Relaxed structures from a DFT study of C on O's site next to interstitial Na in SiO2 (P3221)

They can include metastable forms, forms that only their symmetry keeps from distorting, and reference structures, such as a clean host or a free molecule. Many lattices were held, and may come from another functional. Learned potentials proposed many of the starting structures, and made any amorphous part.

A supercell with the defect (1 C, 1 Na, 47 O and 24 Si atoms, charge -1), relaxed in r2SCAN:
73
Lattice="0 -8.5203 -5.416 0 8.5203 -5.416 9.8384 0 -5.416" pbc="T T T"
O 8.184 0.474 -13.883
O 6.251 -1.175 -13.264
O 8.616 3.17 -13.051
Si 7.221 0.006 -12.713
Si 9.701 -4.286 -12.641
Si 9.59 4.245 -12.52
O 6.301 1.163 -12.065
O 8.768 -3.13 -11.986
O 8.846 5.562 -11.931
O 8.158 -0.579 -11.514
O 5.707 3.695 -11.517
O 3.178 -0.601 -11.426
Si 8.687 -1.939 -10.878
Si 6.224 2.295 -10.912
Si 3.758 -1.983 -10.827
Si 8.696 6.616 -10.727
O 7.584 -6.249 -10.402
O 5.236 -1.714 -10.235
O 7.626 2.569 -10.185
O 2.641 2.433 -10.13
Si 8.479 -7.6 -9.999
O 0.169 1.532 -9.873
O 5.152 1.79 -9.797
Na 8.724 -4.599 -9.661
O 7.668 -2.511 -9.743
O 2.831 -2.515 -9.617
O 7.739 5.908 -9.566
Si 6.219 -2.228 -9.053
Si 8.637 1.994 -9.075
Si 3.749 1.981 -9.04
Si 6.263 6.207 -9.009
Si 1.381 -2.295 -8.937
O 5.67 -3.629 -8.471
O 8.067 0.618 -8.491
O 3.308 0.582 -8.36
O 0.917 -3.7 -8.281
O 5.715 4.837 -8.343
O 3.895 -5.46 -7.888
O 6.328 -1.171 -7.862
O 3.8 3.125 -7.893
O 8.775 3.108 -7.895
O 1.467 -1.195 -7.754
Si 4.777 -4.253 -7.278
Si 2.377 0 -7.171
Si 7.195 0.058 -7.206
Si 4.716 4.271 -7.222
O 6.068 1.24 -6.889
O 1.441 -7.298 -6.752
O 3.811 -3.124 -6.631
O 1.443 1.168 -6.585
O 3.791 5.445 -6.607
O 0.662 -4.922 -5.959
O 3.301 -0.616 -5.991
O 0.863 3.731 -6.002
O 5.59 3.665 -6.001
C 8.127 -0.315 -5.773
Si 6.083 2.184 -5.582
Si 1.246 -6.357 -5.457
Si 3.768 -2.051 -5.41
Si 1.285 2.293 -5.433
O 5.225 -1.885 -4.759
O 0.291 -1.757 -4.775
O 2.719 2.482 -4.716
O 0.339 6.732 -4.607
O 5.163 1.644 -4.373
O 2.72 -2.574 -4.288
O 0.243 1.741 -4.326
Si 1.275 -2.311 -3.599
Si 3.77 1.939 -3.631
O 0.676 -3.658 -2.969
O 3.322 0.53 -2.986
O 1.401 -1.171 -2.464
Si 2.329 -0.021 -1.843

A supercell with the defect (1 C, 1 Na, 47 O and 24 Si atoms, charge -1), relaxed in HSE06:
73
Lattice="0 -8.5203 -5.416 0 8.5203 -5.416 9.8384 0 -5.416" pbc="T T T"
O 8.181 0.483 -13.884
O 6.262 -1.172 -13.271
O 8.637 3.178 -13.04
Si 7.227 0.004 -12.715
Si 9.706 -4.286 -12.64
Si 9.611 4.252 -12.517
O 6.31 1.152 -12.058
O 8.777 -3.135 -11.982
O 8.873 5.563 -11.92
O 8.167 -0.587 -11.527
O 5.716 3.683 -11.528
O 3.179 -0.614 -11.435
Si 8.686 -1.942 -10.883
Si 6.219 2.286 -10.912
Si 3.752 -1.991 -10.826
Si 8.692 6.61 -10.719
O 7.575 -6.262 -10.404
O 5.22 -1.714 -10.223
O 7.608 2.559 -10.171
O 2.624 2.431 -10.12
Si 8.474 -7.608 -10.001
O 0.159 1.524 -9.884
O 7.653 -2.508 -9.761
O 5.132 1.79 -9.814
Na 8.699 -4.604 -9.647
O 2.814 -2.513 -9.626
O 7.724 5.897 -9.578
Si 6.216 -2.222 -9.056
Si 8.635 2 -9.074
Si 3.741 1.986 -9.043
Si 6.26 6.209 -9.01
Si 1.377 -2.288 -8.93
O 5.678 -3.619 -8.464
O 8.085 0.628 -8.471
O 3.309 0.594 -8.353
O 0.926 -3.689 -8.265
O 5.714 4.848 -8.335
O 3.912 -5.453 -7.898
O 6.343 -1.166 -7.874
O 3.807 3.133 -7.905
O 8.782 3.122 -7.908
O 1.477 -1.187 -7.755
Si 4.788 -4.253 -7.279
Si 2.385 0.002 -7.169
Si 7.201 0.057 -7.205
Si 4.721 4.268 -7.223
O 6.071 1.23 -6.892
O 1.448 -7.307 -6.745
O 3.825 -3.132 -6.625
O 1.454 1.162 -6.573
O 3.798 5.432 -6.594
O 0.659 -4.935 -5.966
O 3.311 -0.624 -6.002
O 0.884 3.728 -6.01
O 5.596 3.651 -6.013
C 8.117 -0.325 -5.767
Si 6.08 2.172 -5.589
Si 1.239 -6.365 -5.457
Si 3.767 -2.056 -5.413
Si 1.286 2.292 -5.432
O 0.278 -1.757 -4.766
O 5.214 -1.885 -4.748
O 2.708 2.479 -4.698
O 0.318 6.739 -4.578
O 5.151 1.642 -4.388
O 2.708 -2.572 -4.305
O 0.23 1.749 -4.34
Si 1.274 -2.305 -3.605
Si 3.772 1.943 -3.63
O 0.685 -3.648 -2.964
O 3.334 0.541 -2.973
O 1.412 -1.162 -2.48
Si 2.337 -0.021 -1.845

A supercell with the defect (1 C, 1 Na, 47 O and 24 Si atoms, charge -1), relaxed in PBEsol:
73
Lattice="0 -8.5203 -5.416 0 8.5203 -5.416 9.8384 0 -5.416" pbc="T T T"
O 8.2 0.473 -13.879
O 6.247 -1.182 -13.25
O 8.614 3.141 -13.036
Si 7.22 0.013 -12.71
Si 9.685 -4.283 -12.644
Si 9.586 4.235 -12.509
O 6.282 1.176 -12.082
O 8.744 -3.114 -12.005
O 8.831 5.569 -11.953
O 8.161 -0.549 -11.493
O 5.714 3.722 -11.505
O 3.162 -0.578 -11.404
Si 8.689 -1.929 -10.878
Si 6.233 2.306 -10.916
Si 3.756 -1.975 -10.828
Si 8.698 6.617 -10.732
O 7.596 -6.233 -10.415
O 5.248 -1.697 -10.255
O 2.66 2.449 -10.152
O 7.651 2.582 -10.204
Si 8.484 -7.596 -10.002
O 0.184 1.53 -9.863
O 5.173 1.789 -9.785
O 7.677 -2.507 -9.727
Na 8.713 -4.591 -9.64
O 2.848 -2.527 -9.601
O 7.762 5.892 -9.553
Si 6.211 -2.227 -9.055
Si 8.638 1.983 -9.074
Si 3.753 1.98 -9.044
Si 6.274 6.205 -9.01
Si 1.381 -2.298 -8.941
O 5.661 -3.646 -8.495
O 8.05 0.595 -8.511
O 3.305 0.567 -8.378
O 5.716 4.823 -8.357
O 0.907 -3.716 -8.302
O 3.882 -5.476 -7.864
O 3.78 3.12 -7.881
O 8.754 3.092 -7.876
O 6.294 -1.181 -7.843
O 1.45 -1.206 -7.738
Si 4.769 -4.25 -7.279
Si 2.369 0.002 -7.172
Si 7.175 0.059 -7.208
Si 4.708 4.274 -7.223
O 6.046 1.252 -6.905
O 1.425 -7.276 -6.78
O 3.795 -3.111 -6.643
O 1.427 1.181 -6.602
O 3.774 5.462 -6.626
O 3.3 -0.595 -5.977
O 5.58 3.681 -5.983
O 0.862 3.752 -5.969
O 0.656 -4.896 -5.947
C 8.112 -0.313 -5.773
Si 6.082 2.188 -5.582
Si 1.248 -6.345 -5.464
Si 3.773 -2.043 -5.408
Si 1.288 2.295 -5.426
O 5.247 -1.872 -4.775
O 0.309 -1.76 -4.786
O 2.74 2.486 -4.727
O 0.357 6.75 -4.631
O 5.186 1.63 -4.352
O 2.741 -2.58 -4.267
O 0.263 1.72 -4.302
Si 1.28 -2.323 -3.593
Si 3.776 1.928 -3.625
O 0.685 -3.684 -2.968
O 3.324 0.503 -2.997
O 1.376 -1.18 -2.446
Si 2.316 -0.019 -1.842

A supercell with the defect (1 C, 1 Na, 47 O and 24 Si atoms, charge -1), relaxed in RPBE:
73
Lattice="0 -8.5203 -5.416 0 8.5203 -5.416 9.8384 0 -5.416" pbc="T T T"
O 8.213 0.458 -13.88
O 6.247 -1.191 -13.24
O 8.63 3.116 -13.022
Si 7.22 0.015 -12.709
Si 9.671 -4.278 -12.643
Si 9.59 4.227 -12.503
O 6.267 1.182 -12.096
O 8.726 -3.097 -12.014
O 8.8 5.564 -11.983
O 8.169 -0.522 -11.478
O 5.709 3.732 -11.493
O 3.156 -0.562 -11.389
Si 8.694 -1.913 -10.874
Si 6.231 2.307 -10.913
Si 3.755 -1.967 -10.824
Si 8.699 6.611 -10.749
O 7.613 -6.23 -10.42
O 5.255 -1.682 -10.258
O 2.68 2.482 -10.172
O 7.659 2.584 -10.21
Si 8.502 -7.601 -10.005
O 0.213 1.516 -9.856
O 5.181 1.775 -9.771
O 7.685 -2.489 -9.71
Na 8.7 -4.57 -9.628
O 2.862 -2.536 -9.587
O 7.769 5.881 -9.557
Si 8.636 1.976 -9.068
Si 1.377 -2.308 -8.95
Si 6.207 -2.227 -9.047
Si 3.749 1.981 -9.045
Si 6.276 6.203 -9.017
O 5.663 -3.663 -8.502
O 8.043 0.579 -8.518
O 3.278 0.56 -8.399
O 5.705 4.812 -8.378
O 0.898 -3.733 -8.314
O 3.86 -5.48 -7.851
O 3.765 3.113 -7.864
O 8.729 3.088 -7.862
O 6.266 -1.19 -7.819
O 1.412 -1.208 -7.744
Si 4.76 -4.252 -7.276
Si 2.339 0.005 -7.182
Si 7.167 0.054 -7.203
Si 4.704 4.277 -7.224
O 6.033 1.252 -6.897
O 1.423 -7.255 -6.798
O 3.782 -3.104 -6.648
O 1.391 1.19 -6.617
O 3.765 5.471 -6.631
O 3.281 -0.582 -5.98
O 5.593 3.698 -5.979
O 0.652 -4.877 -5.938
O 0.862 3.769 -5.938
C 8.124 -0.313 -5.78
Si 6.09 2.196 -5.575
Si 1.257 -6.33 -5.469
Si 3.774 -2.029 -5.41
Si 1.285 2.296 -5.42
O 0.324 -1.758 -4.791
O 5.259 -1.845 -4.79
O 2.756 2.478 -4.745
O 0.377 6.732 -4.672
O 5.207 1.637 -4.329
O 0.274 1.71 -4.281
O 2.761 -2.578 -4.248
Si 1.289 -2.325 -3.584
Si 3.78 1.922 -3.622
O 0.71 -3.7 -2.963
O 3.331 0.485 -3.003
O 1.355 -1.177 -2.432
Si 2.31 -0.015 -1.841
